Relaxed surfaces of BHf2Bi2 (P-3m1)

Miller indices refer to the conventional cell with roughly a = 3.6 Å, c = 9.9 Å. A slab's termination, or an adsorbate's site, needn't be the most stable one. Unless it was free, the lattice is the bulk crystal's, which may come from another functional.

A (0001) slab (1 B, 2 Bi and 2 Hf atoms), relaxed in r2SCAN:
5
Lattice="3.4099 0 0 -1.705 2.9531 0 0 0 22.5652" pbc="T T F"
Bi 0 1.969 7.487
Hf 1.705 0.984 10.016
B 0 0 11.283
Hf 0 1.969 12.549
Bi 1.705 0.984 15.078

A (0001) slab with H added as an adsorbate (4 B, 8 Bi, 1 H and 8 Hf atoms), relaxed in r2SCAN with the first 12 atoms held:
21
Lattice="6.8198 0 0 -3.4099 5.9061 0 0 0 22.5652" pbc="T T F"
Bi 0 1.969 6.237
Bi 3.41 1.969 6.237
Bi -1.705 4.922 6.237
Bi 1.705 4.922 6.237
Hf 1.705 0.984 8.766
Hf 5.115 0.984 8.766
Hf 0 3.937 8.766
Hf 3.41 3.937 8.766
B 0 0 10.033
B 3.41 0 10.033
B -1.705 2.953 10.033
B 1.705 2.953 10.033
H 0 0 11.348
Hf 0 2.017 11.288
Hf 3.41 1.969 11.279
Hf -1.663 4.898 11.288
Hf 1.663 4.898 11.288
Bi 1.709 0.986 13.82
Bi 5.111 0.986 13.82
Bi 0 3.937 13.826
Bi 3.41 3.933 13.82
